Relaxed crystal structures

RhPt (R-3m), relaxed in r2SCAN:
{"group": "R-3m", "cell": {"a": 2.743, "c": 13.37}, "sites": [["Rh", "3a", 0, 0, 0], ["Pt", "3b", 0, 0, 0.5]]}

PdPt (R-3m), relaxed in r2SCAN:
{"group": "R-3m", "cell": {"a": 2.767, "c": 13.669}, "sites": [["Pd", "3a", 0, 0, 0], ["Pt", "3b", 0, 0, 0.5]]}

PtCu (R-3m), relaxed in r2SCAN:
{"group": "R-3m", "cell": {"a": 2.72, "c": 12.748}, "sites": [["Pt", "3a", 0, 0, 0], ["Cu", "3b", 0, 0, 0.5]]}

PtCu (P4/mmm), relaxed in r2SCAN:
{"group": "P4/mmm", "cell": {"a": 2.75, "c": 3.566}, "sites": [["Pt", "1a", 0, 0, 0], ["Cu", "1d", 0.5, 0.5, 0.5]]}

IrPt (R-3m), relaxed in r2SCAN:
{"group": "R-3m", "cell": {"a": 2.761, "c": 13.386}, "sites": [["Ir", "3a", 0, 0, 0], ["Pt", "3b", 0, 0, 0.5]]}

PtCu3 (C2/m), relaxed in r2SCAN:
{"group": "C2/m", "cell": {"a": 8.584, "b": 2.735, "c": 4.396, "beta": 102.89}, "sites": [["Pt", "2a", 0, 0, 0], ["Cu", "2d", 0, 0.5, 0.5], ["Cu", "4i", 0.2468, 0, 0.7417]]}
